Relaxed structures from a DFT study of these cases:
- the reaction O-H* + Hf(NMe2)4 → O-Hf(NMe2)3* + HNMe2 (Hf(NMe2)4 = tetrakis(dimethylamido)hafnium) at a full inhibitor layer of butanethiol (bound by BuSH + OH* → C4H9S* + H2O; 3.3 per nm²) on amorphous HfO2 with 6.7 OH per nm²
- the reaction Hf(NMe2)4 → HfC8H24N4(H)* (in which the surface's O-H bond parts, with what it took from the surface in brackets; Hf(NMe2)4 = tetrakis(dimethylamido)hafnium) at a full inhibitor layer of butanethiol (bound by BuSH + OH* → C4H9S* + H2O; 3.3 per nm²) on amorphous HfO2 with 6.7 OH per nm²
- tetrakis(dimethylamido)hafnium adsorbed on a full inhibitor layer of butanethiol (bound by BuSH + OH* → C4H9S* + H2O; 3.3 per nm²), less one molecule per cell, on amorphous HfO2 with 6.7 OH per nm²
- the reaction [C4H9S]* + Hf(NMe2)4 → NMe2* + [C4H9S]Hf(NMe2)3 (Hf(NMe2)4 = tetrakis(dimethylamido)hafnium) at a full inhibitor layer of butanethiol (bound by BuSH + OH* → C4H9S* + H2O; 3.3 per nm²) on amorphous HfO2 with 6.7 OH per nm²
- tetrakis(dimethylamido)hafnium adsorbed on a full inhibitor layer of butanethiol (bound by BuSH + OH* → C4H9S* + H2O; 3.3 per nm²) on amorphous HfO2 with 6.7 OH per nm²
- the reaction [C4H9S]* + Hf(NMe2)4 → NMe2* + [C4H9S]Hf(NMe2)3 (Hf(NMe2)4 = tetrakis(dimethylamido)hafnium) at a full inhibitor layer of butanethiol (bound by BuSH + OH* → C4H9S* + H2O; 3.3 per nm²), less one molecule per cell, on amorphous HfO2 with 6.7 OH per nm²
- the reaction Hf(NMe2)4 → HfC8H24N4(H)* (in which the surface's O-H bond parts, with what it took from the surface in brackets; Hf(NMe2)4 = tetrakis(dimethylamido)hafnium) at a full inhibitor layer of butanethiol (bound by BuSH + OH* → C4H9S* + H2O; 3.3 per nm²), less one molecule per cell, on amorphous HfO2 with 6.7 OH per nm²
- the reaction O-H* + Hf(NMe2)4 → O-Hf(NMe2)3* + HNMe2 (Hf(NMe2)4 = tetrakis(dimethylamido)hafnium) at a full inhibitor layer of butanethiol (bound by BuSH + OH* → C4H9S* + H2O; 3.3 per nm²), less one molecule per cell, on amorphous HfO2 with 6.7 OH per nm²

They can include metastable forms and reference structures, such as a clean host or a free molecule. Learned potentials proposed many of the starting structures, and made any amorphous part.

A slab (C20H62Hf29N4O60S3), relaxed in r2SCAN+rVV10 with the first 49 atoms held:
178
Lattice="11.0452 0 0 -0.3012 10.8186 0 0 0 32.5" pbc="T T F"
H 3.936 6.808 6
O 4.147 7.473 6.655
H 0.503 1.544 7.021
H 2.618 3.776 7.005
O 1.034 0.885 7.479
O 1.971 3.436 7.627
H 6.892 8.544 7.691
O 1.544 9.102 7.869
O 9.528 8.735 8.066
Hf 3.057 7.979 8.209
H 4.377 10.627 8.22
O 2.018 6.307 8.3
O 4.565 9.685 8.312
O 6.901 8.257 8.61
Hf -0.088 9.996 8.559
O 10.165 4.413 8.75
Hf 2.333 1.742 8.914
O 4.261 1.958 8.916
Hf 1.026 4.792 8.981
H 6.879 6.044 8.958
O 9.872 0.572 9.287
O 6.962 5.309 9.578
O 7.571 2.533 9.751
Hf 8.725 8.243 9.782
O 1.72 0.124 9.932
Hf 5.617 9.168 10.042
O 1.548 3.061 10.13
Hf 8.717 4.309 10.109
O 3.958 7.954 10.117
Hf 5.618 2.347 10.356
O 9.403 6.454 10.389
O 10.53 9.066 10.431
O 5.564 0.263 10.567
Hf 8.797 1.012 10.78
O 7.66 9.826 10.836
O 0.983 5.385 10.872
O 5.046 4.194 10.951
O 6.887 7.56 10.973
O 9.74 2.813 11.216
Hf 6.206 5.764 11.69
O 1.466 8.172 11.661
Hf 0.733 10.249 11.7
Hf -0.152 6.857 11.828
Hf 0.517 3.438 11.92
O 7.726 4.499 11.956
O 4.279 2.079 12.061
O 6.846 1.814 12.203
Hf 3.387 7.977 12.179
O 5.192 9.052 12.168
O 9.97 0.189 12.259
O 1.006 1.503 12.355
O 4.177 6.149 12.359
O 10.28 5.032 12.608
O 2.805 10.189 12.585
Hf 5.127 0.314 12.682
Hf 7.376 8.71 12.736
Hf 4.028 3.96 12.808
O 9.398 8.117 12.797
O 2.041 4.129 13.192
O 6.817 6.867 13.401
O 6.661 10.446 13.527
Hf 7.39 3.179 13.589
O 5.78 4.382 13.614
O 0.431 9.906 13.711
O 0.401 6.845 13.906
Hf 10.78 1.079 13.99
O 8.847 1.799 14.283
O -0.025 3.151 14.263
O 3.041 8.08 14.267
O 4.42 0.158 14.648
O 3.79 2.778 14.556
Hf 10.281 5.132 14.592
Hf 10.136 8.611 14.739
Hf 2.228 10.087 14.741
O 8.279 4.743 14.813
O 7.892 8.706 14.914
O 6.474 1.915 15.037
Hf 7.886 0.239 15.141
O 1.569 1.187 15.054
Hf 1.93 3.336 15.148
H 4.874 7.443 15.192
Hf 7.503 6.65 15.273
O 9.585 10.535 15.348
O 3.287 5.235 15.412
Hf 1.895 6.825 15.414
O 9.519 6.836 15.599
O 5.466 7.013 15.836
O 0.914 8.603 15.816
O 0.809 5.029 15.868
Hf 4.649 1.71 16.002
H 6.358 3.607 16.558
O 5.414 3.603 16.752
Hf 4.519 5.474 16.948
O 2.969 2.849 16.953
H 8.098 3.823 17.081
H 1.065 0.588 17.209
O 3.017 7.093 17.163
S 2.988 10.505 17.247
S 6.737 0.395 17.374
H 3.073 7.979 17.554
H 5.499 9.014 17.643
S 7.087 5.917 17.736
H 2.768 2.783 17.899
C 1.695 0.205 18.012
C 7.949 4.328 18.042
H 9.925 2.518 18.062
H 9.974 5.056 18.098
H 0.676 9.02 18.07
H 7.203 9.067 18.12
C 6.244 9.586 18.199
H 9.761 10.556 18.299
H 1.923 1.027 18.69
H 7.283 3.713 18.65
C 9.292 4.471 18.725
C 0.711 9.882 18.74
H 4.666 1.518 18.869
O 3.947 5.181 18.875
H 1.102 5.638 18.91
C 9.869 3.084 19.002
H 0.941 3.537 18.972
H 9.547 8.193 19.127
H 5.22 3.163 19.186
H 3.396 5.935 19.206
C 10.332 10.221 19.174
H 1.072 7.36 19.275
H 9.168 2.53 19.636
H 1.303 9.593 19.615
C 4.803 2.275 19.66
C 0.194 3.128 19.656
H 9.175 5.021 19.664
C 1.071 6.362 19.726
C 5.844 9.759 19.65
H 4.897 10.303 19.702
C 9.637 9.031 19.825
H 10.644 0.245 19.874
H 0.53 2.135 19.95
H 4.865 7.862 19.958
H 6.268 4.945 20.24
H 0.102 6.25 20.241
H 6.596 7.818 20.21
H 8.633 9.292 20.167
H 6.589 10.384 20.156
H 2.995 0.527 20.33
H 5.569 1.856 20.336
N 3.558 2.569 20.336
C 5.705 8.43 20.38
H 0.19 3.753 20.552
N 2.185 6.178 20.629
H 10.2 8.674 20.691
C 3.098 1.376 21.021
Hf 3.406 4.522 21.099
H 2.437 8.225 21.147
C 6.429 4.982 21.319
H 2.132 1.547 21.498
H 7.031 5.883 21.519
H 7.044 4.114 21.61
C 2.224 7.249 21.61
H 3.804 1.043 21.801
C 5.49 8.638 21.872
N 5.165 5.029 22.027
H 1.267 7.347 22.147
H 4.626 9.28 22.057
H 6.362 9.118 22.325
H 0.569 5.172 22.413
H 3.003 7.067 22.356
H 5.319 7.688 22.377
N 2.305 4.05 22.752
C 0.979 4.472 23.141
H 0.288 3.616 23.217
H 3.852 2.795 23.44
C 5.383 5.219 23.447
H 5.998 6.111 23.641
C 2.845 3.115 23.722
H 2.222 2.213 23.815
H 5.916 4.367 23.899
H 4.435 5.341 23.971
H 0.982 4.966 24.125
H 2.911 3.569 24.722

A slab (C20H62Hf29N4O60S3), relaxed in r2SCAN+rVV10 with the first 49 atoms held:
178
Lattice="11.0452 0 0 -0.3012 10.8186 0 0 0 32.5" pbc="T T F"
H 3.936 6.808 6
O 4.147 7.473 6.655
H 0.503 1.544 7.021
H 2.618 3.776 7.005
O 1.034 0.885 7.479
O 1.971 3.436 7.627
H 6.892 8.544 7.691
O 1.544 9.102 7.869
O 9.528 8.735 8.066
Hf 3.057 7.979 8.209
H 4.377 10.627 8.22
O 2.018 6.307 8.3
O 4.565 9.685 8.312
O 6.901 8.257 8.61
Hf -0.088 9.996 8.559
O 10.165 4.413 8.75
Hf 2.333 1.742 8.914
O 4.261 1.958 8.916
Hf 1.026 4.792 8.981
H 6.879 6.044 8.958
O 9.872 0.572 9.287
O 6.962 5.309 9.578
O 7.571 2.533 9.751
Hf 8.725 8.243 9.782
O 1.72 0.124 9.932
Hf 5.617 9.168 10.042
O 1.548 3.061 10.13
Hf 8.717 4.309 10.109
O 3.958 7.954 10.117
Hf 5.618 2.347 10.356
O 9.403 6.454 10.389
O 10.53 9.066 10.431
O 5.564 0.263 10.567
Hf 8.797 1.012 10.78
O 7.66 9.826 10.836
O 0.983 5.385 10.872
O 5.046 4.194 10.951
O 6.887 7.56 10.973
O 9.74 2.813 11.216
Hf 6.206 5.764 11.69
O 1.466 8.172 11.661
Hf 0.733 10.249 11.7
Hf -0.152 6.857 11.828
Hf 0.517 3.438 11.92
O 7.726 4.499 11.956
O 4.279 2.079 12.061
O 6.846 1.814 12.203
Hf 3.387 7.977 12.179
O 5.192 9.052 12.168
O 9.975 0.193 12.257
O 1.015 1.504 12.359
O 4.176 6.149 12.358
O 10.273 5.032 12.595
O 2.803 10.183 12.592
Hf 5.124 0.311 12.681
Hf 7.37 8.71 12.738
Hf 4.03 3.962 12.794
O 9.389 8.116 12.795
O 2.049 4.158 13.187
O 6.794 6.874 13.406
O 6.659 10.453 13.527
Hf 7.383 3.182 13.592
O 5.776 4.387 13.605
O 0.427 9.899 13.71
O 0.389 6.847 13.907
Hf 10.782 1.079 13.992
O -0.022 3.153 14.237
O 8.843 1.799 14.288
O 3.035 8.06 14.27
O 3.799 2.794 14.545
Hf 10.257 5.138 14.577
O 4.412 0.149 14.653
Hf 10.133 8.602 14.739
Hf 2.214 10.071 14.746
O 8.259 4.743 14.818
O 7.879 8.708 14.915
O 6.464 1.927 15.043
Hf 7.885 0.24 15.141
O 1.561 1.173 15.069
Hf 1.929 3.36 15.132
Hf 7.474 6.656 15.28
H 4.856 7.416 15.275
O 9.579 10.531 15.346
Hf 1.904 6.8 15.427
O 3.248 5.182 15.558
O 9.497 6.835 15.593
O 0.771 5.026 15.848
O 0.908 8.592 15.819
O 5.462 6.992 15.909
Hf 4.635 1.712 15.982
H 6.316 3.604 16.623
O 2.914 2.776 16.935
O 5.39 3.552 16.89
Hf 4.496 5.487 17.135
H 8.264 3.911 17.177
O 2.983 7.099 17.185
H 1.105 0.615 17.343
S 3.004 10.476 17.264
S 6.734 0.389 17.381
H 2.405 2.291 17.591
H 3.012 7.967 17.613
H 5.528 8.99 17.633
H 10.543 3.134 17.842
H 10.034 5.601 17.774
S 7.121 5.961 17.76
C 1.748 0.163 18.104
C 8.201 4.518 18.086
H 0.636 8.999 18.103
H 7.216 9.072 18.157
C 6.249 9.577 18.205
H 1.341 4.729 18.375
H 9.793 10.593 18.395
C 9.59 4.942 18.526
C 10.496 3.739 18.76
C 0.722 9.839 18.796
H 2.008 0.921 18.853
H 7.734 3.911 18.863
H 4.698 1.345 18.981
O 4.125 5.217 19.014
H 5.764 3.414 19.154
C 0.845 4.177 19.175
H 3.548 2.648 19.345
H 9.513 8.268 19.311
C 10.375 10.261 19.262
H 1.473 3.324 19.446
H 9.517 5.529 19.449
H 10.055 3.091 19.527
H 2.479 7.026 19.579
C 5.799 9.764 19.639
H 4.862 10.323 19.648
C 4.394 2.079 19.73
H 1.311 9.502 19.653
H 10.757 0.309 19.93
H 4.788 7.887 19.918
H 7.144 1.704 19.96
N 5.473 3.021 20.049
H 0.805 4.834 20.046
C 9.647 9.127 19.975
H 6.535 10.375 20.17
H 6.492 7.85 20.331
H 8.659 9.438 20.322
H 7.306 5.553 20.449
C 5.59 8.463 20.395
H 4.086 1.558 20.636
C 2.201 7.228 20.613
C 6.628 2.355 20.67
H 1.099 7.187 20.676
H 10.213 8.785 20.846
H 2.486 8.266 20.858
Hf 4.292 4.911 21.02
H 7.322 3.103 21.05
H 6.283 1.751 21.508
C 7.301 5.653 21.537
N 2.824 6.285 21.508
H 7.653 6.673 21.766
C 5.236 8.744 21.848
H 1.827 2.17 21.94
H 1.43 3.902 21.891
H 4.371 9.411 21.914
H 8.06 4.966 21.951
N 5.988 5.398 22.074
N 3.446 3.508 22.293
C 2.049 3.157 22.39
H 4.988 7.826 22.377
H 6.068 9.232 22.364
H 4.178 1.577 22.84
H 1.243 6.423 22.906
C 2.342 6.504 22.855
C 4.236 2.64 23.139
H 5.287 2.933 23.131
H 2.601 7.51 23.224
H 1.725 3.097 23.441
C 5.976 5.586 23.511
H 2.76 5.768 23.544
H 6.269 6.608 23.795
H 4.983 5.394 23.922
H 6.68 4.9 24.008
H 3.887 2.682 24.183

A slab (C20H62Hf29N4O60S3), relaxed in r2SCAN+rVV10 with the first 49 atoms held:
178
Lattice="11.0452 0 0 -0.3012 10.8186 0 0 0 32.5" pbc="T T F"
H 3.936 6.808 6
O 4.147 7.473 6.655
H 0.503 1.544 7.021
H 2.618 3.776 7.005
O 1.034 0.885 7.479
O 1.971 3.436 7.627
H 6.892 8.544 7.691
O 1.544 9.102 7.869
O 9.528 8.735 8.066
Hf 3.057 7.979 8.209
H 4.377 10.627 8.22
O 2.018 6.307 8.3
O 4.565 9.685 8.312
O 6.901 8.257 8.61
Hf -0.088 9.996 8.559
O 10.165 4.413 8.75
Hf 2.333 1.742 8.914
O 4.261 1.958 8.916
Hf 1.026 4.792 8.981
H 6.879 6.044 8.958
O 9.872 0.572 9.287
O 6.962 5.309 9.578
O 7.571 2.533 9.751
Hf 8.725 8.243 9.782
O 1.72 0.124 9.932
Hf 5.617 9.168 10.042
O 1.548 3.061 10.13
Hf 8.717 4.309 10.109
O 3.958 7.954 10.117
Hf 5.618 2.347 10.356
O 9.403 6.454 10.389
O 10.53 9.066 10.431
O 5.564 0.263 10.567
Hf 8.797 1.012 10.78
O 7.66 9.826 10.836
O 0.983 5.385 10.872
O 5.046 4.194 10.951
O 6.887 7.56 10.973
O 9.74 2.813 11.216
Hf 6.206 5.764 11.69
O 1.466 8.172 11.661
Hf 0.733 10.249 11.7
Hf -0.152 6.857 11.828
Hf 0.517 3.438 11.92
O 7.726 4.499 11.956
O 4.279 2.079 12.061
O 6.846 1.814 12.203
Hf 3.387 7.977 12.179
O 5.192 9.052 12.168
O 9.968 0.189 12.262
O 1.004 1.502 12.356
O 4.18 6.151 12.36
O 10.278 5.032 12.611
O 2.803 10.188 12.589
Hf 5.127 0.316 12.683
Hf 7.378 8.712 12.735
Hf 4.025 3.961 12.802
O 9.397 8.117 12.797
O 2.04 4.136 13.186
O 6.822 6.868 13.398
O 6.662 10.448 13.533
Hf 7.384 3.181 13.592
O 5.777 4.386 13.613
O 0.427 9.9 13.711
O 0.396 6.846 13.908
Hf 10.778 1.076 13.992
O 8.84 1.795 14.285
O -0.027 3.145 14.265
O 3.039 8.071 14.265
O 3.79 2.766 14.528
Hf 10.275 5.128 14.595
O 4.418 0.151 14.651
Hf 10.133 8.608 14.741
Hf 2.225 10.084 14.741
O 8.271 4.741 14.828
O 7.895 8.707 14.913
O 1.581 1.175 15.043
O 6.464 1.917 15.038
Hf 7.876 0.248 15.148
Hf 1.937 3.33 15.144
H 4.883 7.491 15.171
Hf 7.496 6.661 15.274
O 3.291 5.212 15.425
Hf 1.894 6.823 15.414
O 9.578 10.536 15.352
O 9.516 6.834 15.607
O 5.469 7.061 15.819
O 0.911 8.596 15.823
O 0.814 5.03 15.858
Hf 4.622 1.711 15.996
H 6.337 3.591 16.525
O 5.406 3.591 16.776
O 2.892 2.722 16.946
Hf 4.518 5.5 16.943
H 1.051 0.503 17.186
O 3.026 7.117 17.161
S 2.988 10.475 17.262
S 6.71 0.431 17.397
H 8.083 3.863 17.369
H 3.114 8.038 17.464
H 5.524 9.027 17.641
H 3.065 3.326 17.7
S 7.054 6.026 17.765
C 1.685 0.167 18.007
C 8.117 4.592 18.186
H 9.139 4.979 18.221
H 0.66 8.973 18.196
C 6.202 9.636 18.243
H 9.756 10.482 18.236
H 7.176 9.143 18.261
H 0.886 5.43 18.461
H 1.888 1.037 18.633
O 3.709 4.803 18.591
C 0.696 9.887 18.795
H 8.549 2.016 19.06
C 10.317 10.307 19.162
H 3.057 5.127 19.255
H 6.681 3.616 19.435
H 0.729 3.928 19.385
C 7.723 3.949 19.502
C 0.707 5.02 19.466
H 2.049 7.361 19.523
H 9.533 8.311 19.506
C 5.654 9.839 19.642
H 4.736 10.429 19.572
H 10.643 0.452 19.687
H 1.268 9.658 19.703
H 3.626 1.377 19.812
H 10.738 5.325 19.77
H 4.649 7.938 19.75
C 8.614 2.763 19.858
H 9.659 3.088 19.904
C 9.596 9.275 20.02
H 6.366 10.43 20.231
H 7.764 4.703 20.298
H 8.578 9.593 20.258
H 4.471 2.822 20.356
N 1.701 5.477 20.423
H 6.262 7.925 20.434
C 5.35 8.528 20.356
C 1.741 6.931 20.485
C 3.876 1.973 20.703
H 0.754 7.35 20.727
H 5.111 4.941 20.834
H 1.548 0.685 20.973
H 10.123 9.115 20.965
H 7.17 1.806 21.16
C 8.215 2.13 21.184
H 2.449 7.264 21.248
H 4.513 1.344 21.345
H 8.832 1.259 21.416
N 2.682 2.417 21.397
C 4.753 8.777 21.736
H 3.847 9.385 21.657
C 1.869 1.298 21.826
C 5.36 5.119 21.886
H 5.9 6.077 21.925
H 8.319 2.844 22.006
Hf 2.432 4.35 21.985
H 6.063 4.333 22.205
H 4.488 7.844 22.237
H 0.97 1.647 22.342
H 5.458 9.318 22.374
H 2.419 0.632 22.511
H 10.577 5.581 22.519
N 4.165 5.151 22.709
N 0.998 4.381 23.402
C 10.749 5.018 23.439
H 9.937 4.281 23.542
C 4.463 5.53 24.073
H 4.908 6.536 24.125
H 10.663 5.715 24.286
H 2.266 3.116 24.51
H 5.179 4.838 24.544
C 1.282 3.599 24.588
H 0.541 2.8 24.739
H 3.553 5.539 24.678
H 1.295 4.22 25.497

A slab (C12H38Hf28O60S3), relaxed in r2SCAN+rVV10 with the first 49 atoms held:
141
Lattice="11.0452 0 0 -0.3012 10.8186 0 0 0 30" pbc="T T F"
H 3.936 6.808 6
O 4.147 7.473 6.655
H 0.503 1.544 7.021
H 2.618 3.776 7.005
O 1.034 0.885 7.479
O 1.971 3.436 7.627
H 6.892 8.544 7.691
O 1.544 9.102 7.87
O 9.528 8.735 8.066
Hf 3.057 7.979 8.209
H 4.377 10.627 8.22
O 2.018 6.307 8.3
O 4.565 9.685 8.312
O 6.901 8.257 8.61
Hf -0.088 9.996 8.559
O 10.165 4.413 8.75
Hf 2.333 1.742 8.914
O 4.261 1.958 8.916
Hf 1.026 4.792 8.981
H 6.879 6.044 8.958
O 9.872 0.572 9.287
O 6.962 5.309 9.578
O 7.571 2.533 9.751
Hf 8.725 8.243 9.782
O 1.72 0.124 9.932
Hf 5.617 9.168 10.042
O 1.548 3.061 10.13
Hf 8.717 4.309 10.109
O 3.958 7.954 10.117
Hf 5.618 2.347 10.356
O 9.403 6.454 10.389
O 10.53 9.066 10.431
O 5.564 0.263 10.567
Hf 8.797 1.012 10.78
O 7.66 9.826 10.836
O 0.983 5.385 10.872
O 5.046 4.194 10.951
O 6.887 7.56 10.973
O 9.74 2.813 11.216
Hf 6.206 5.764 11.69
O 1.466 8.172 11.661
Hf 0.733 10.249 11.7
Hf -0.152 6.857 11.828
Hf 0.517 3.438 11.92
O 7.726 4.499 11.956
O 4.279 2.079 12.061
O 6.846 1.814 12.203
Hf 3.387 7.977 12.179
O 5.192 9.052 12.168
O 9.966 0.19 12.263
O 1.004 1.5 12.361
O 4.179 6.151 12.359
O 10.279 5.03 12.611
O 2.801 10.187 12.59
Hf 5.13 0.317 12.682
Hf 7.377 8.716 12.735
Hf 4.023 3.962 12.804
O 9.397 8.118 12.796
O 2.038 4.13 13.185
O 6.824 6.869 13.397
O 6.661 10.449 13.538
Hf 7.383 3.183 13.594
O 5.776 4.388 13.614
O 0.424 9.899 13.71
O 0.397 6.843 13.907
Hf 10.777 1.073 13.995
O 8.84 1.795 14.286
O -0.027 3.143 14.267
O 3.04 8.069 14.265
O 3.788 2.761 14.529
O 4.423 0.145 14.647
Hf 10.278 5.125 14.593
Hf 10.131 8.61 14.739
Hf 2.223 10.084 14.741
O 8.276 4.741 14.825
O 7.893 8.706 14.915
O 6.462 1.919 15.032
O 1.574 1.164 15.064
Hf 1.935 3.319 15.144
Hf 7.877 0.254 15.155
H 4.881 7.512 15.165
Hf 7.496 6.662 15.27
O 3.294 5.211 15.402
Hf 1.892 6.821 15.409
O 9.576 10.534 15.352
O 9.515 6.833 15.602
O 5.465 7.077 15.812
O 0.913 8.597 15.816
O 0.818 5.026 15.859
Hf 4.632 1.704 15.994
H 6.327 3.575 16.662
O 5.372 3.588 16.789
O 2.885 2.702 16.944
Hf 4.519 5.508 16.914
H 8.07 3.877 17.211
O 3.015 7.102 17.167
S 3.077 10.434 17.23
S 6.761 0.479 17.426
H 3.133 8.027 17.449
H 1.197 0.563 17.453
H 5.589 9.069 17.612
H 3.04 3.297 17.705
H 10.265 2.982 17.841
S 7.032 5.989 17.754
H 9.89 5.454 17.911
C 7.99 4.473 18.127
H 0.811 8.896 18.094
C 1.868 0.078 18.163
C 6.25 9.669 18.24
H 7.228 9.182 18.265
H 9.968 10.489 18.488
H 1.075 4.483 18.552
O 3.683 4.835 18.586
C 9.388 4.788 18.622
C 10.216 3.519 18.799
C 0.892 9.705 18.823
H 2.17 0.826 18.898
H 7.422 3.898 18.861
H 3.046 5.336 19.099
H 9.672 8.082 19.082
C 0.578 3.837 19.278
C 10.536 10.056 19.321
H 1.182 2.936 19.397
H 9.713 2.841 19.497
H 4.578 7.969 19.55
H 9.329 5.333 19.57
C 5.674 9.811 19.638
H 4.787 10.451 19.593
H 1.506 9.335 19.653
C 9.798 8.838 19.862
H 10.896 0.016 20.09
H 0.554 4.358 20.239
C 5.293 8.457 20.226
H 8.804 9.099 20.235
H 6.171 7.804 20.254
H 6.398 10.317 20.286
H 10.35 8.374 20.684
C 4.68 8.578 21.613
H 3.787 9.208 21.591
H 4.392 7.603 22.011
H 5.384 9.03 22.315

A slab (C12H38Hf28O60S3), relaxed in r2SCAN+rVV10 with the first 49 atoms held:
141
Lattice="11.0452 0 0 -0.3012 10.8186 0 0 0 30" pbc="T T F"
H 3.936 6.808 6
O 4.147 7.473 6.655
H 0.503 1.544 7.021
H 2.618 3.776 7.005
O 1.034 0.885 7.479
O 1.971 3.436 7.627
H 6.892 8.544 7.691
O 1.544 9.102 7.87
O 9.528 8.735 8.066
Hf 3.057 7.979 8.209
H 4.377 10.627 8.22
O 2.018 6.307 8.3
O 4.565 9.685 8.312
O 6.901 8.257 8.61
Hf -0.088 9.996 8.559
O 10.165 4.413 8.75
Hf 2.333 1.742 8.914
O 4.261 1.958 8.916
Hf 1.026 4.792 8.981
H 6.879 6.044 8.958
O 9.872 0.572 9.287
O 6.962 5.309 9.578
O 7.571 2.533 9.751
Hf 8.725 8.243 9.782
O 1.72 0.124 9.932
Hf 5.617 9.168 10.042
O 1.548 3.061 10.13
Hf 8.717 4.309 10.109
O 3.958 7.954 10.117
Hf 5.618 2.347 10.356
O 9.403 6.454 10.389
O 10.53 9.066 10.431
O 5.564 0.263 10.567
Hf 8.797 1.012 10.78
O 7.66 9.826 10.836
O 0.983 5.385 10.872
O 5.046 4.194 10.951
O 6.887 7.56 10.973
O 9.74 2.813 11.216
Hf 6.206 5.764 11.69
O 1.466 8.172 11.661
Hf 0.733 10.249 11.7
Hf -0.152 6.857 11.828
Hf 0.517 3.438 11.92
O 7.726 4.499 11.956
O 4.279 2.079 12.061
O 6.846 1.814 12.203
Hf 3.387 7.977 12.179
O 5.192 9.052 12.168
O 9.971 0.19 12.259
O 1.01 1.501 12.362
O 4.179 6.15 12.358
O 10.275 5.032 12.602
O 2.803 10.189 12.593
Hf 5.127 0.313 12.684
Hf 7.373 8.71 12.738
Hf 4.032 3.963 12.806
O 9.394 8.119 12.799
O 2.044 4.131 13.176
O 6.811 6.867 13.403
O 6.664 10.447 13.533
Hf 7.391 3.178 13.588
O 5.782 4.381 13.615
O 0.429 9.902 13.712
O 0.391 6.844 13.904
Hf 10.778 1.073 13.993
O -0.029 3.148 14.24
O 8.844 1.792 14.293
O 3.042 8.074 14.265
O 3.792 2.768 14.545
Hf 10.269 5.131 14.585
O 4.424 0.138 14.656
Hf 10.134 8.606 14.741
O 8.273 4.738 14.821
Hf 2.221 10.08 14.752
O 7.884 8.702 14.922
O 6.467 1.903 15.018
O 1.558 1.177 15.077
Hf 1.924 3.338 15.119
Hf 7.88 0.241 15.153
H 4.866 7.418 15.211
Hf 7.49 6.652 15.279
O 3.283 5.215 15.383
Hf 1.901 6.806 15.398
O 9.578 10.528 15.352
O 9.513 6.832 15.601
O 0.8 5.015 15.85
O 0.919 8.598 15.814
O 5.46 6.991 15.856
Hf 4.656 1.707 15.987
H 6.394 3.569 16.666
O 5.443 3.55 16.818
O 2.969 2.865 16.923
Hf 4.504 5.427 16.962
H 8.216 3.893 17.164
O 2.967 7.001 17.164
S 3.055 10.505 17.254
S 6.762 0.455 17.425
H 1.189 0.686 17.472
H 5.546 9.056 17.586
H 2.972 7.781 17.73
H 2.608 2.759 17.807
H 10.49 3.106 17.775
S 7.083 5.946 17.754
H 9.978 5.534 17.91
H 0.734 9.016 18.027
C 8.114 4.468 18.091
C 1.846 0.168 18.175
H 7.2 9.126 18.209
C 6.231 9.631 18.211
H 9.922 10.623 18.497
C 9.5 4.831 18.601
H 1.26 4.598 18.679
C 10.376 3.59 18.756
H 7.58 3.849 18.814
O 3.958 5.148 18.837
C 0.834 9.79 18.79
H 2.149 0.872 18.956
H 9.587 8.203 19.018
C 0.699 3.925 19.331
C 10.49 10.154 19.31
H 9.865 2.859 19.393
H 1.295 3.022 19.493
H 4.492 4.643 19.453
H 4.662 7.866 19.541
H 9.411 5.348 19.562
H 1.442 9.372 19.602
C 5.685 9.758 19.622
H 4.782 10.377 19.597
C 9.734 8.932 19.82
H 10.872 0.087 20.104
H 6.254 7.775 20.247
C 5.35 8.393 20.213
H 8.75 9.2 20.211
H 0.606 4.418 20.302
H 6.411 10.282 20.255
H 10.287 8.433 20.62
C 4.727 8.493 21.598
H 3.814 9.094 21.571
H 4.464 7.507 21.986
H 5.411 8.963 22.308
